Relaxed structures: P21/m Ir4Si5(001) on C2/m NbSb2(001)

6 cells of Ir4Si5(001) on 7 of NbSb2(001), with [010] along [1-30]; the film is strained by +4.0% and −1.1% in the plane and −0.8% along its normal. The learned potential PET-MAD placed the film on the substrate, for up to three pairs of terminations. DFT then relaxed up to 6 Å on each side of the interface, with the rest of the substrate held and the rest of the film rigid, and the same atoms of each slab alone.

The interface (48 Ir, 28 Nb, 56 Sb and 60 Si atoms), relaxed in r2SCAN+rVV10:
192
Lattice="5.4868 5.131 0 -14.6313 10.2621 0 0 0 38.4" pbc="T T F"
Sb -7.318 5.703 6.652
Sb -3.66 5.703 6.652
Sb -0.002 5.703 6.652
Sb 3.656 5.703 6.652
Sb -12.805 10.834 6.652
Sb -9.147 10.834 6.652
Sb -5.489 10.834 6.652
Sb -3.659 2.742 7.365
Sb -0.001 2.742 7.365
Sb -9.145 7.873 7.365
Sb -5.488 7.873 7.365
Sb -1.83 7.873 7.365
Sb -10.974 13.004 7.365
Sb -7.316 13.004 7.365
Nb -1.828 1.734 9.343
Nb 1.83 1.734 9.343
Nb -7.315 6.865 9.343
Nb -3.657 6.865 9.343
Nb 0.001 6.865 9.343
Nb -9.144 11.996 9.343
Nb -5.486 11.996 9.343
Sb -5.486 4.655 9.894
Sb -1.828 4.655 9.894
Sb 1.829 4.655 9.894
Sb -10.973 9.787 9.894
Sb -7.315 9.787 9.894
Sb -3.657 9.787 9.894
Sb -9.144 14.918 9.894
Sb 0 2.377 11.524
Sb -9.145 7.508 11.524
Sb -5.487 7.508 11.524
Sb -1.829 7.508 11.524
Sb 1.829 7.508 11.524
Sb -10.973 12.639 11.524
Sb -7.316 12.639 11.524
Nb -7.316 5.307 12.104
Nb -3.658 5.307 12.104
Nb 0 5.307 12.104
Nb 3.658 5.307 12.104
Nb -12.802 10.438 12.104
Nb -9.145 10.438 12.104
Nb -5.487 10.438 12.104
Sb -5.487 4.411 14.089
Sb -1.829 4.411 14.089
Sb 1.829 4.411 14.089
Sb -10.973 9.542 14.089
Sb -7.316 9.542 14.089
Sb -3.658 9.542 14.089
Sb -9.145 14.673 14.089
Sb -1.829 1.656 14.603
Sb -7.316 6.787 14.603
Sb -3.658 6.787 14.603
Sb 0 6.787 14.603
Sb -12.802 11.918 14.603
Sb -9.145 11.918 14.603
Sb -5.487 11.918 14.603
Nb 0.015 0.751 16.547
Nb -5.457 5.919 16.609
Nb 1.874 5.88 16.603
Nb -10.962 10.984 16.566
Nb -7.402 10.999 16.557
Nb -3.691 11.005 16.598
Nb -1.797 5.902 16.66
Sb 3.715 3.697 17.078
Sb -9.247 8.777 17.142
Sb -7.296 13.936 17.056
Sb 0.018 3.693 17.16
Sb -5.591 8.873 17.187
Sb -3.589 3.766 17.399
Sb -1.732 8.915 17.352
Sb -12.765 11.787 18.546
Sb -3.72 6.913 18.618
Sb 0.067 6.39 18.745
Sb -5.678 11.704 18.683
Sb -1.736 1.317 18.766
Sb -7.326 6.642 18.769
Sb -9.232 11.689 18.764
Nb -8.96 14.563 19.242
Nb -3.823 9.732 19.345
Nb 2 4.336 19.374
Nb -11.03 9.33 19.44
Nb -7.607 9.461 19.416
Nb -5.36 4.721 19.704
Nb -1.237 3.956 19.827
Si -9.354 7.494 20.6
Si -2.931 5.5 20.691
Si -10.704 13.711 20.856
Si -13.355 11.149 21.012
Si 0.023 7.662 21.056
Si -6.029 9.456 21.253
Si -7.347 13.216 21.262
Si -2.226 1.909 21.568
Si 0.495 4.471 21.622
Si -6.278 6.283 21.596
Si -9.932 10.537 21.565
Si -3.452 8.724 21.669
Ir -3.711 3.667 22.114
Ir -7.702 11.016 22.106
Ir -4.579 10.893 22.226
Ir -0.072 2.311 22.307
Ir 2.664 4.901 22.26
Ir -1.145 6.088 22.279
Ir -7.68 8.042 22.279
Ir -10.711 8.454 22.304
Ir -1.251 9.196 22.26
Ir -11.627 12.134 22.306
Ir -9.056 14.702 22.266
Ir -4.106 6.562 22.38
Si 1.154 6.533 23.311
Si -12.25 9.964 23.336
Si -9.362 12.517 23.271
Si -1.553 3.95 23.406
Si -8.079 5.802 23.414
Si -5.48 8.299 23.466
Si 1.873 3.089 24.136
Si -4.833 4.803 24.131
Si 4.579 5.658 24.145
Si -6.021 11.713 24.054
Si -2.105 7.373 24.152
Si -8.818 9.133 24.165
Ir -3.329 3.097 24.942
Ir -8.221 11.302 24.95
Ir -0.341 2.705 25.025
Ir 2.377 5.283 24.998
Ir -0.561 5.695 25.014
Ir -7.247 7.442 25.037
Ir -11.022 8.732 25.029
Ir -1.553 9.549 25.001
Ir -4.512 9.989 24.966
Ir -11.21 11.689 25.016
Ir -8.486 14.265 25
Ir -4.304 6.989 25.066
Si -2.779 5.293 25.877
Si -9.486 7.06 25.87
Si -0.038 7.878 25.893
Si -6.711 9.651 25.866
Si -13.418 11.3 25.882
Si -10.707 13.88 25.861
Si -2.109 1.857 26.677
Si 0.634 4.422 26.677
Si -6.072 6.133 26.677
Si -3.328 8.698 26.677
Si -10.035 10.409 26.677
Si -7.291 12.974 26.677
Ir 0.101 2.233 27.728
Ir 2.844 4.799 27.728
Ir -3.862 6.509 27.728
Ir -10.568 8.22 27.728
Ir -1.118 9.075 27.728
Ir -7.824 10.785 27.728
Ir -3.679 3.554 27.769
Ir -0.936 6.12 27.769
Ir -7.642 7.83 27.769
Ir -4.899 10.395 27.769
Ir -11.605 12.106 27.769
Ir -8.861 14.671 27.769
Si -1.449 3.921 28.313
Si 1.295 6.486 28.313
Si -5.412 8.197 28.313
Si -12.118 9.907 28.313
Si -2.668 10.762 28.313
Si -9.374 12.472 28.313
Si 1.746 3.236 29.311
Si -4.96 4.946 29.311
Si 4.489 5.801 29.311
Si -2.217 7.512 29.311
Si -8.923 9.222 29.311
Si -6.179 11.787 29.311
Si -3.123 2.968 30.089
Si -0.379 5.533 30.089
Si -7.085 7.244 30.089
Si -4.342 9.809 30.089
Si -11.048 11.519 30.089
Si -8.305 14.085 30.089
Ir -0.752 3.189 30.425
Ir 1.991 5.754 30.425
Ir -4.715 7.464 30.425
Ir -11.421 9.175 30.425
Ir -1.972 10.03 30.425
Ir -8.678 11.74 30.425
Ir 2.292 2.639 31.478
Ir -4.414 4.35 31.478
Ir 5.035 5.205 31.478
Ir -1.671 6.915 31.478
Ir -8.377 8.626 31.478
Ir -5.633 11.191 31.478
Si -2.114 4.642 31.787
Si -8.82 6.352 31.787
Si 0.63 7.207 31.787
Si -6.077 8.918 31.787
Si -12.783 10.628 31.787
Si -10.039 13.194 31.787

The strained slab of P21/m Ir4Si5(001) alone (48 Ir and 60 Si atoms), relaxed in r2SCAN+rVV10:
108
Lattice="5.4868 5.131 0 -14.6313 10.2621 0 0 0 24" pbc="T T F"
Si -2.731 5.292 6.613
Si -9.437 7.002 6.613
Si 0.013 7.857 6.613
Si -6.693 9.568 6.613
Si -13.399 11.278 6.613
Si -10.656 13.843 6.613
Si -2.205 1.953 7.361
Si 0.538 4.519 7.361
Si -6.168 6.229 7.361
Si -3.424 8.794 7.361
Si -10.13 10.505 7.361
Si -7.387 13.071 7.361
Ir -3.751 3.636 7.903
Ir -1.008 6.202 7.903
Ir -7.714 7.912 7.903
Ir -4.97 10.478 7.903
Ir -11.676 12.188 7.903
Ir -8.933 14.754 7.903
Ir -0.028 2.373 7.972
Ir 2.715 4.938 7.972
Ir -3.991 6.649 7.972
Ir -10.697 8.359 7.972
Ir -1.247 9.214 7.972
Ir -7.953 10.925 7.972
Si -1.547 4.023 9.054
Si 1.196 6.588 9.054
Si -5.51 8.298 9.054
Si -12.216 10.009 9.054
Si -2.767 10.864 9.054
Si -9.473 12.574 9.054
Si 1.84 3.132 9.807
Si -4.866 4.842 9.807
Si 4.583 5.697 9.807
Si -2.123 7.408 9.807
Si -8.829 9.118 9.807
Si -6.085 11.684 9.807
Ir -0.37 2.75 10.691
Ir -3.328 3.17 10.667
Ir 2.373 5.316 10.691
Ir -0.585 5.735 10.667
Ir -4.333 7.026 10.691
Ir -7.291 7.446 10.667
Ir -11.039 8.736 10.691
Ir -1.589 9.592 10.691
Ir -4.547 10.011 10.667
Ir -8.296 11.302 10.691
Ir -11.253 11.722 10.667
Ir -8.51 14.287 10.667
Si 1.162 1.086 11.557
Si 3.905 3.652 11.557
Si -2.801 5.362 11.557
Si -9.507 7.072 11.557
Si -0.058 7.928 11.557
Si -6.764 9.638 11.557
Si -2.14 1.89 12.353
Si 0.603 4.456 12.353
Si -6.103 6.166 12.353
Si -3.359 8.732 12.353
Si -10.066 10.442 12.353
Si -7.322 13.007 12.353
Ir 0.07 2.267 13.405
Ir -3.71 3.587 13.445
Ir 2.813 4.832 13.405
Ir -0.967 6.153 13.445
Ir -3.893 6.543 13.405
Ir -7.673 7.863 13.445
Ir -10.599 8.253 13.405
Ir -1.149 9.108 13.405
Ir -4.929 10.429 13.445
Ir -7.855 10.819 13.405
Ir -11.636 12.139 13.445
Ir -8.892 14.705 13.445
Si -1.48 3.954 13.989
Si 1.264 6.519 13.989
Si -5.442 8.23 13.989
Si -12.149 9.94 13.989
Si -2.699 10.795 13.989
Si -9.405 12.506 13.989
Si 1.715 3.269 14.988
Si -4.991 4.979 14.988
Si 4.458 5.835 14.988
Si -2.248 7.545 14.988
Si -8.954 9.255 14.988
Si -6.21 11.821 14.988
Si -3.154 3.001 15.765
Si -0.41 5.566 15.765
Si -7.116 7.277 15.765
Si -4.373 9.842 15.765
Si -11.079 11.553 15.765
Si -8.336 14.118 15.765
Ir -0.783 3.222 16.101
Ir 1.96 5.787 16.101
Ir -4.746 7.498 16.101
Ir -11.452 9.208 16.101
Ir -2.003 10.063 16.101
Ir -8.709 11.774 16.101
Ir 2.261 2.673 17.154
Ir -4.445 4.383 17.154
Ir 5.004 5.238 17.154
Ir -1.702 6.949 17.154
Ir -8.408 8.659 17.154
Ir -5.664 11.224 17.154
Si -2.145 4.675 17.463
Si -8.851 6.385 17.463
Si 0.599 7.241 17.463
Si -6.107 8.951 17.463
Si -12.813 10.661 17.463
Si -10.07 13.227 17.463

The interface (48 Ir, 28 Nb, 56 Sb and 60 Si atoms), relaxed in r2SCAN+rVV10:
192
Lattice="5.4868 5.131 0 -14.6313 10.2621 0 0 0 38.4" pbc="T T F"
Sb -7.318 5.703 6.712
Sb -3.66 5.703 6.712
Sb -0.002 5.703 6.712
Sb 3.656 5.703 6.712
Sb -12.805 10.834 6.712
Sb -9.147 10.834 6.712
Sb -5.489 10.834 6.712
Sb -3.659 2.742 7.424
Sb -0.001 2.742 7.424
Sb -9.145 7.873 7.424
Sb -5.488 7.873 7.424
Sb -1.83 7.873 7.424
Sb -10.974 13.004 7.424
Sb -7.316 13.004 7.424
Nb -1.828 1.734 9.402
Nb 1.83 1.734 9.402
Nb -7.315 6.865 9.402
Nb -3.657 6.865 9.402
Nb 0.001 6.865 9.402
Nb -9.144 11.996 9.402
Nb -5.486 11.996 9.402
Sb -5.486 4.655 9.953
Sb -1.828 4.655 9.953
Sb 1.829 4.655 9.953
Sb -10.973 9.787 9.953
Sb -7.315 9.787 9.953
Sb -3.657 9.787 9.953
Sb -9.144 14.918 9.953
Sb 0 2.377 11.584
Sb -9.145 7.508 11.584
Sb -5.487 7.508 11.584
Sb -1.829 7.508 11.584
Sb 1.829 7.508 11.584
Sb -10.973 12.639 11.584
Sb -7.316 12.639 11.584
Nb -7.316 5.307 12.163
Nb -3.658 5.307 12.163
Nb 0 5.307 12.163
Nb 3.658 5.307 12.163
Nb -12.802 10.438 12.163
Nb -9.145 10.438 12.163
Nb -5.487 10.438 12.163
Sb -5.487 4.411 14.148
Sb -1.829 4.411 14.148
Sb 1.829 4.411 14.148
Sb -10.973 9.542 14.148
Sb -7.316 9.542 14.148
Sb -3.658 9.542 14.148
Sb -9.145 14.673 14.148
Sb -1.829 1.656 14.662
Sb -7.316 6.787 14.662
Sb -3.658 6.787 14.662
Sb 0 6.787 14.662
Sb -12.802 11.918 14.662
Sb -9.145 11.918 14.662
Sb -5.487 11.918 14.662
Nb 0.045 0.764 16.642
Nb -1.833 5.881 16.647
Nb -3.674 11.012 16.618
Nb -5.536 5.868 16.668
Nb 1.86 5.922 16.674
Nb -10.977 11 16.677
Nb -7.309 10.976 16.654
Sb -5.526 8.793 17.101
Sb -1.877 8.799 17.085
Sb 0.047 3.753 17.178
Sb -9.114 8.798 17.212
Sb -7.384 13.942 17.158
Sb -3.755 3.712 17.335
Sb 3.781 3.702 17.273
Sb -1.737 1.636 18.672
Sb -7.361 6.623 18.764
Sb -9.115 11.65 18.755
Sb -3.66 6.58 18.855
Sb 0.057 6.567 18.914
Sb -12.831 11.709 18.876
Sb -5.493 11.658 18.858
Nb -3.675 9.474 19.195
Nb -1.793 4.458 19.346
Nb 1.992 4.489 19.31
Nb -11.068 9.366 19.28
Nb -7.098 9.431 19.479
Nb -0.491 9.316 19.578
Nb -8.866 14.414 19.709
Ir -9.415 10.072 21
Ir 0.897 3.214 21.215
Ir -4.934 5.705 21.185
Ir 3.786 5.951 21.176
Ir -2.681 7.785 21.168
Si -5.373 8.123 21.167
Ir -6.771 12.344 21.199
Si -2.665 10.273 21.323
Si 1.386 5.805 21.426
Si -9.264 12.433 21.446
Si -1.457 3.307 21.53
Si -12.328 9.552 21.479
Si -2.7 5.43 21.958
Si 0.606 0.928 22.103
Si 3.473 3.712 22.068
Si -7.103 9.814 22.089
Si -0.486 8.101 22.171
Si -10.076 7.311 22.306
Si -6.326 6.214 23.046
Si -10.388 10.517 23.123
Si -2.499 1.835 23.237
Si 0.26 4.328 23.204
Si -3.633 8.71 23.16
Si -7.634 13.024 23.314
Ir -3.106 10.976 23.517
Ir 0.741 6.58 23.558
Ir -5.874 8.415 23.637
Ir -4.885 4.472 23.73
Ir -8.815 8.837 23.665
Ir -9.898 12.698 23.742
Ir 1.865 2.759 23.797
Ir -1.971 4.053 23.761
Ir 4.539 5.323 23.828
Ir -2.119 7.036 23.816
Ir -12.598 10.121 23.751
Ir -6.099 11.316 23.804
Si -0.358 2.345 24.849
Si 2.337 4.914 24.842
Si -4.355 6.672 24.791
Si -11.012 8.415 24.835
Si -1.566 9.248 24.804
Si -8.342 10.969 24.831
Si -7.753 7.595 25.549
Si -3.807 3.309 25.611
Si -1.052 5.871 25.636
Si -5.009 10.146 25.627
Si -11.711 11.861 25.635
Si -8.975 14.432 25.64
Ir 1.38 3.261 26.486
Ir -1.579 3.687 26.456
Ir -5.326 4.972 26.486
Ir 4.124 5.827 26.486
Ir 1.165 6.253 26.456
Ir -2.583 7.537 26.486
Ir -5.541 7.963 26.456
Ir -9.289 9.248 26.486
Ir -12.247 9.674 26.456
Ir -2.798 10.529 26.456
Ir -6.545 11.813 26.486
Ir -9.504 12.239 26.456
Si 0.846 1.079 27.329
Si 3.589 3.644 27.329
Si -3.117 5.354 27.329
Si -9.823 7.065 27.329
Si -0.373 7.92 27.329
Si -7.079 9.63 27.329
Si -2.564 1.994 28.128
Si 0.179 4.559 28.128
Si -6.527 6.27 28.128
Si -3.783 8.835 28.128
Si -10.489 10.546 28.128
Si -7.746 13.111 28.128
Ir -2.058 4.213 29.139
Ir 0.685 6.778 29.139
Ir -6.021 8.489 29.139
Ir -12.727 10.199 29.139
Ir -3.278 11.054 29.139
Ir -9.984 12.765 29.139
Ir 1.75 2.859 29.292
Ir -4.956 4.57 29.292
Ir 4.493 5.425 29.292
Ir -2.213 7.135 29.292
Ir -8.919 8.846 29.292
Ir -6.176 11.411 29.292
Si -0.492 2.507 29.739
Si 2.252 5.072 29.739
Si -4.454 6.782 29.739
Si -11.16 8.493 29.739
Si -1.711 9.348 29.739
Si -8.417 11.058 29.739
Si -3.659 3.162 30.766
Si -0.915 5.728 30.766
Si -7.621 7.438 30.766
Si -4.878 10.003 30.766
Si -11.584 11.714 30.766
Si -8.84 14.279 30.766
Si 1.052 3.602 31.552
Si -5.654 5.313 31.552
Si 3.795 6.168 31.552
Si -2.911 7.878 31.552
Si -9.617 9.589 31.552
Si -6.874 12.154 31.552
Ir -1.278 3.343 31.705
Ir 1.465 5.908 31.705
Ir -5.241 7.619 31.705
Ir -11.947 9.329 31.705
Ir -2.497 10.184 31.705
Ir -9.203 11.895 31.705

The strained slab of P21/m Ir4Si5(001) alone (48 Ir and 60 Si atoms), relaxed in r2SCAN+rVV10:
108
Lattice="5.4868 5.131 0 -14.6313 10.2621 0 0 0 24" pbc="T T F"
Ir 1.078 3.585 6.762
Ir -5.644 5.29 6.763
Ir 3.823 6.151 6.762
Ir -2.873 7.884 6.762
Ir -9.57 9.579 6.762
Ir -6.852 12.12 6.763
Si -1.26 3.338 6.897
Si 1.484 5.904 6.897
Si -5.207 7.601 6.899
Si -11.904 9.301 6.9
Si -2.504 10.21 6.895
Si -9.198 11.906 6.897
Si 0.715 1.217 7.699
Si 3.47 3.77 7.671
Si -3.248 5.492 7.688
Si -9.938 7.188 7.662
Si -0.498 8.053 7.68
Si -7.203 9.762 7.69
Si -2.455 1.868 8.719
Si 0.29 4.436 8.719
Si -6.42 6.143 8.721
Si -3.669 8.716 8.721
Si -10.375 10.421 8.718
Si -7.635 12.984 8.718
Ir -12.611 10.062 9.146
Ir -1.944 4.077 9.157
Ir 0.798 6.644 9.156
Ir -5.904 8.351 9.155
Ir -3.166 10.922 9.171
Ir -9.868 12.629 9.165
Ir 1.854 2.746 9.339
Ir -4.859 4.451 9.34
Ir 4.588 5.302 9.339
Ir -2.114 7.017 9.338
Ir -8.824 8.723 9.341
Ir -6.072 11.297 9.341
Si -0.378 2.381 10.348
Si 2.361 4.952 10.349
Si -4.342 6.658 10.348
Si -1.601 9.225 10.348
Si -8.302 10.932 10.346
Si -11.049 8.37 10.35
Si -3.783 3.294 11.143
Si -1.042 5.859 11.143
Si -7.747 7.57 11.145
Si -5.004 10.135 11.145
Si -11.709 11.845 11.143
Si -8.966 14.41 11.144
Ir 1.384 3.251 12.021
Ir -1.575 3.676 11.99
Ir -5.322 4.961 12.021
Ir 4.128 5.816 12.021
Ir 1.169 6.242 11.99
Ir -2.578 7.527 12.021
Ir -5.537 7.952 11.99
Ir -9.284 9.237 12.021
Ir -12.243 9.663 11.99
Ir -2.794 10.518 11.99
Ir -6.541 11.802 12.021
Ir -9.5 12.228 11.99
Si 0.85 1.068 12.864
Si 3.594 3.633 12.864
Si -3.113 5.344 12.864
Si -9.819 7.054 12.864
Si -0.369 7.909 12.864
Si -7.075 9.62 12.864
Si -2.56 1.983 13.662
Si 0.184 4.548 13.662
Si -6.523 6.259 13.662
Si -3.779 8.824 13.662
Si -10.485 10.535 13.662
Si -7.742 13.1 13.662
Ir -2.054 4.202 14.673
Ir 0.689 6.768 14.673
Ir -6.017 8.478 14.673
Ir -12.723 10.188 14.673
Ir -3.274 11.044 14.673
Ir -9.98 12.754 14.673
Ir 1.754 2.849 14.827
Ir -4.952 4.559 14.827
Ir 4.497 5.414 14.827
Ir -2.209 7.125 14.827
Ir -8.915 8.835 14.827
Ir -6.171 11.4 14.827
Si -0.488 2.496 15.274
Si 2.256 5.061 15.274
Si -4.45 6.772 15.274
Si -11.156 8.482 15.274
Si -1.707 9.337 15.274
Si -8.413 11.048 15.274
Si -3.654 3.151 16.301
Si -0.911 5.717 16.301
Si -7.617 7.427 16.301
Si -4.874 9.993 16.301
Si -11.58 11.703 16.301
Si -8.836 14.268 16.301
Si 1.056 3.592 17.086
Si -5.65 5.302 17.086
Si 3.799 6.157 17.086
Si -2.907 7.867 17.086
Si -9.613 9.578 17.086
Si -6.87 12.143 17.086
Ir -1.274 3.332 17.24
Ir 1.469 5.898 17.24
Ir -5.237 7.608 17.24
Ir -11.943 9.318 17.24
Ir -2.493 10.174 17.24
Ir -9.199 11.884 17.24

The interface (48 Ir, 28 Nb, 56 Sb and 60 Si atoms), relaxed in r2SCAN+rVV10:
192
Lattice="5.4868 5.131 0 -14.6313 10.2621 0 0 0 38.4" pbc="T T F"
Sb -7.318 5.703 6.547
Sb -3.66 5.703 6.547
Sb -0.002 5.703 6.547
Sb 3.656 5.703 6.547
Sb -12.805 10.834 6.547
Sb -9.147 10.834 6.547
Sb -5.489 10.834 6.547
Sb -3.659 2.742 7.259
Sb -0.001 2.742 7.259
Sb -9.145 7.873 7.259
Sb -5.488 7.873 7.259
Sb -1.83 7.873 7.259
Sb -10.974 13.004 7.259
Sb -7.316 13.004 7.259
Nb -1.828 1.734 9.238
Nb 1.83 1.734 9.238
Nb -7.315 6.865 9.238
Nb -3.657 6.865 9.238
Nb 0.001 6.865 9.238
Nb -9.144 11.996 9.238
Nb -5.486 11.996 9.238
Sb -5.486 4.655 9.788
Sb -1.828 4.655 9.788
Sb 1.829 4.655 9.788
Sb -10.973 9.787 9.788
Sb -7.315 9.787 9.788
Sb -3.657 9.787 9.788
Sb -9.144 14.918 9.788
Sb 0 2.377 11.419
Sb -9.145 7.508 11.419
Sb -5.487 7.508 11.419
Sb -1.829 7.508 11.419
Sb 1.829 7.508 11.419
Sb -10.973 12.639 11.419
Sb -7.316 12.639 11.419
Nb -7.316 5.307 11.999
Nb -3.658 5.307 11.999
Nb 0 5.307 11.999
Nb 3.658 5.307 11.999
Nb -12.802 10.438 11.999
Nb -9.145 10.438 11.999
Nb -5.487 10.438 11.999
Sb -5.487 4.411 13.983
Sb -1.829 4.411 13.983
Sb 1.829 4.411 13.983
Sb -10.973 9.542 13.983
Sb -7.316 9.542 13.983
Sb -3.658 9.542 13.983
Sb -9.145 14.673 13.983
Sb -1.829 1.656 14.497
Sb -7.316 6.787 14.497
Sb -3.658 6.787 14.497
Sb 0 6.787 14.497
Sb -12.802 11.918 14.497
Sb -9.145 11.918 14.497
Sb -5.487 11.918 14.497
Nb 0.002 0.735 16.5
Nb -5.471 5.895 16.507
Nb -1.794 5.898 16.483
Nb 1.844 5.928 16.453
Nb -11.023 10.964 16.489
Nb -7.348 10.983 16.518
Nb -3.664 10.989 16.481
Sb -3.535 3.717 16.945
Sb -0.01 3.729 16.99
Sb 3.718 3.676 17.003
Sb -9.236 8.783 17.019
Sb -1.857 8.841 17.039
Sb -5.478 8.816 17.126
Sb -7.403 13.901 17.092
Sb -1.809 1.587 18.512
Sb -3.591 6.58 18.586
Sb -5.47 11.655 18.606
Sb -7.294 6.535 18.741
Sb -9.277 11.615 18.666
Sb -12.845 11.637 18.839
Sb 0.024 6.561 18.908
Nb -5.317 4.263 19.003
Nb 1.911 4.458 18.96
Nb -11.097 9.433 19.246
Nb -7.49 9.458 19.212
Nb -3.627 9.524 19.309
Nb -1.692 4.398 19.407
Nb -9.117 14.451 19.479
Si -7.505 12.671 20.697
Si 0.362 3.498 20.848
Si 3.561 5.747 20.996
Si -6.166 5.278 21.068
Ir -3.744 5.393 21.144
Si -3.326 7.689 21.065
Ir 2.829 3.534 21.233
Ir -1.034 8.044 21.151
Si -9.518 9.234 21.16
Ir -5.143 12.193 21.241
Ir 0.415 1.163 21.285
Ir -7.272 10.264 21.487
Ir 2.111 7.314 22.171
Ir -4.695 9.276 22.241
Ir -11.303 10.81 22.159
Ir -1.007 4.928 22.262
Ir -8.886 13.724 22.349
Ir -7.49 6.656 22.369
Si 1.531 5.041 22.627
Si -9.064 11.332 22.635
Si -1.078 2.499 22.667
Si -5.086 6.876 22.689
Si -11.81 8.563 22.676
Si -2.327 9.401 22.698
Si -3.342 4.907 23.436
Si -0.549 7.459 23.399
Si -4.541 11.778 23.449
Si 3.39 3.181 23.481
Si -7.179 9.084 23.535
Si -13.939 10.887 23.519
Si -0.155 4.226 24.405
Si 2.636 6.743 24.383
Si -4.04 8.499 24.425
Si -10.721 10.2 24.376
Si -8.037 12.832 24.427
Si -6.802 5.932 24.476
Ir -4.384 3.308 24.949
Ir -8.498 10.613 24.909
Ir -0.627 2.025 24.978
Ir 2.073 4.555 24.962
Ir -1.649 5.909 24.982
Ir -4.58 6.308 24.978
Ir -8.373 7.605 25.002
Ir -11.3 8.022 24.981
Ir -1.819 8.863 24.971
Ir -5.565 10.173 24.991
Ir -12.285 11.85 24.984
Ir -9.606 14.455 25.024
Si -2.16 3.689 26.078
Si 0.584 6.254 26.078
Si -6.122 7.964 26.078
Si -12.829 9.675 26.078
Si -3.379 10.53 26.078
Si -10.085 12.24 26.078
Si 1.245 2.756 26.863
Si -5.461 4.467 26.863
Si 3.989 5.322 26.863
Si -2.717 7.032 26.863
Si -9.424 8.742 26.863
Si -6.68 11.308 26.863
Ir -0.97 2.384 27.749
Ir -3.928 2.798 27.722
Ir 1.774 4.949 27.749
Ir -1.185 5.363 27.722
Ir -4.932 6.66 27.749
Ir -7.891 7.074 27.722
Ir -11.638 8.37 27.749
Ir -2.189 9.225 27.749
Ir -5.148 9.639 27.722
Ir -8.895 10.935 27.749
Ir -11.854 11.35 27.722
Ir -9.11 13.915 27.722
Si 0.565 0.714 28.636
Si 3.308 3.279 28.636
Si -3.398 4.99 28.636
Si -0.655 7.555 28.636
Si -7.361 9.265 28.636
Si -4.617 11.831 28.636
Si -0.016 4.107 29.427
Si -6.722 5.817 29.427
Si 2.728 6.673 29.427
Si -3.978 8.383 29.427
Si -10.684 10.093 29.427
Si -7.941 12.659 29.427
Ir -4.314 3.228 30.43
Ir -1.571 5.793 30.43
Ir -8.277 7.504 30.43
Ir -5.533 10.069 30.43
Ir -12.239 11.78 30.43
Ir -9.496 14.345 30.43
Ir -0.561 1.932 30.513
Ir 2.183 4.497 30.513
Ir -4.523 6.207 30.513
Ir -11.229 7.918 30.513
Ir -1.78 8.773 30.513
Ir -8.486 10.483 30.513
Si -2.119 3.628 31.043
Si 0.625 6.194 31.043
Si -6.081 7.904 31.043
Si -12.787 9.614 31.043
Si -3.338 10.47 31.043
Si -10.044 12.18 31.043
Si 1.147 2.857 31.884
Si -5.559 4.568 31.884
Si 3.89 5.423 31.884
Si -2.816 7.133 31.884
Si -9.522 8.844 31.884
Si -6.778 11.409 31.884

The strained slab of P21/m Ir4Si5(001) alone (48 Ir and 60 Si atoms), relaxed in r2SCAN+rVV10:
108
Lattice="5.4868 5.131 0 -14.6313 10.2621 0 0 0 24" pbc="T T F"
Si 0.535 3.418 6.529
Si -6.176 5.134 6.526
Si 3.245 6.019 6.508
Si -3.456 7.724 6.511
Si -10.148 9.419 6.521
Si -7.409 11.99 6.517
Ir 0.06 1.145 6.832
Ir 2.834 3.738 6.832
Ir -3.877 5.444 6.832
Ir -1.154 7.991 6.832
Ir -7.848 9.712 6.832
Ir -5.109 12.274 6.831
Ir -0.818 4.869 7.92
Ir -7.525 6.58 7.922
Ir 1.913 7.447 7.925
Ir -4.791 9.157 7.923
Ir -11.491 10.859 7.925
Ir -8.751 13.429 7.921
Si -1.205 2.527 8.241
Si 1.544 5.098 8.241
Si -5.162 6.808 8.241
Si -11.871 8.515 8.241
Si -2.423 9.369 8.241
Si -9.126 11.083 8.241
Si -3.324 4.819 8.996
Si -0.58 7.385 8.995
Si -7.286 9.095 8.996
Si -13.991 10.806 8.995
Si -4.543 11.66 8.995
Si -11.25 13.37 8.996
Si -0.135 4.14 10.023
Si -6.841 5.85 10.024
Si 2.606 6.708 10.024
Si -4.1 8.418 10.023
Si -10.804 10.127 10.024
Si -8.062 12.694 10.022
Ir -0.655 1.942 10.547
Ir 2.09 4.509 10.547
Ir -4.616 6.22 10.547
Ir -1.874 8.784 10.547
Ir -8.579 10.495 10.547
Ir -5.837 13.06 10.547
Ir -4.432 3.261 10.58
Ir -1.688 5.825 10.578
Ir -8.394 7.536 10.578
Ir -5.651 10.102 10.58
Ir -12.357 11.812 10.579
Ir -9.614 14.378 10.579
Si -2.217 3.636 11.654
Si 0.526 6.201 11.654
Si -6.18 7.911 11.654
Si -12.886 9.622 11.654
Si -3.436 10.477 11.654
Si -10.142 12.187 11.654
Si 1.188 2.703 12.439
Si -5.518 4.414 12.439
Si 3.931 5.269 12.439
Si -2.775 6.979 12.439
Si -9.481 8.69 12.439
Si -6.737 11.255 12.439
Ir -1.027 2.331 13.325
Ir 1.716 4.896 13.325
Ir -1.242 5.31 13.299
Ir -4.99 6.606 13.325
Ir -7.948 7.021 13.299
Ir 1.501 7.876 13.299
Ir -11.696 8.317 13.325
Ir -2.246 9.172 13.325
Ir -5.205 9.586 13.299
Ir -8.952 10.882 13.325
Ir -11.911 11.297 13.299
Ir -9.168 13.862 13.299
Si 0.507 0.661 14.212
Si 3.251 3.226 14.212
Si -3.455 4.937 14.212
Si -0.712 7.502 14.212
Si -7.418 9.212 14.212
Si -4.675 11.778 14.212
Si -0.073 4.054 15.003
Si -6.779 5.764 15.003
Si 2.67 6.62 15.003
Si -4.036 8.33 15.003
Si -10.742 10.04 15.003
Si -7.998 12.606 15.003
Ir -4.371 3.175 16.006
Ir -1.628 5.74 16.006
Ir -8.334 7.451 16.006
Ir -5.591 10.016 16.006
Ir -12.297 11.727 16.006
Ir -9.553 14.292 16.006
Ir -0.618 1.879 16.09
Ir 2.125 4.444 16.09
Ir -4.581 6.154 16.09
Ir -1.837 8.72 16.09
Ir -8.543 10.43 16.09
Ir -5.8 12.996 16.09
Si -2.176 3.575 16.62
Si 0.568 6.141 16.62
Si -6.139 7.851 16.62
Si -12.845 9.561 16.62
Si -3.395 10.416 16.62
Si -10.101 12.127 16.62
Si 1.09 2.804 17.461
Si -5.617 4.515 17.461
Si 3.833 5.37 17.461
Si -2.873 7.08 17.461
Si -9.579 8.791 17.461
Si -6.836 11.356 17.461
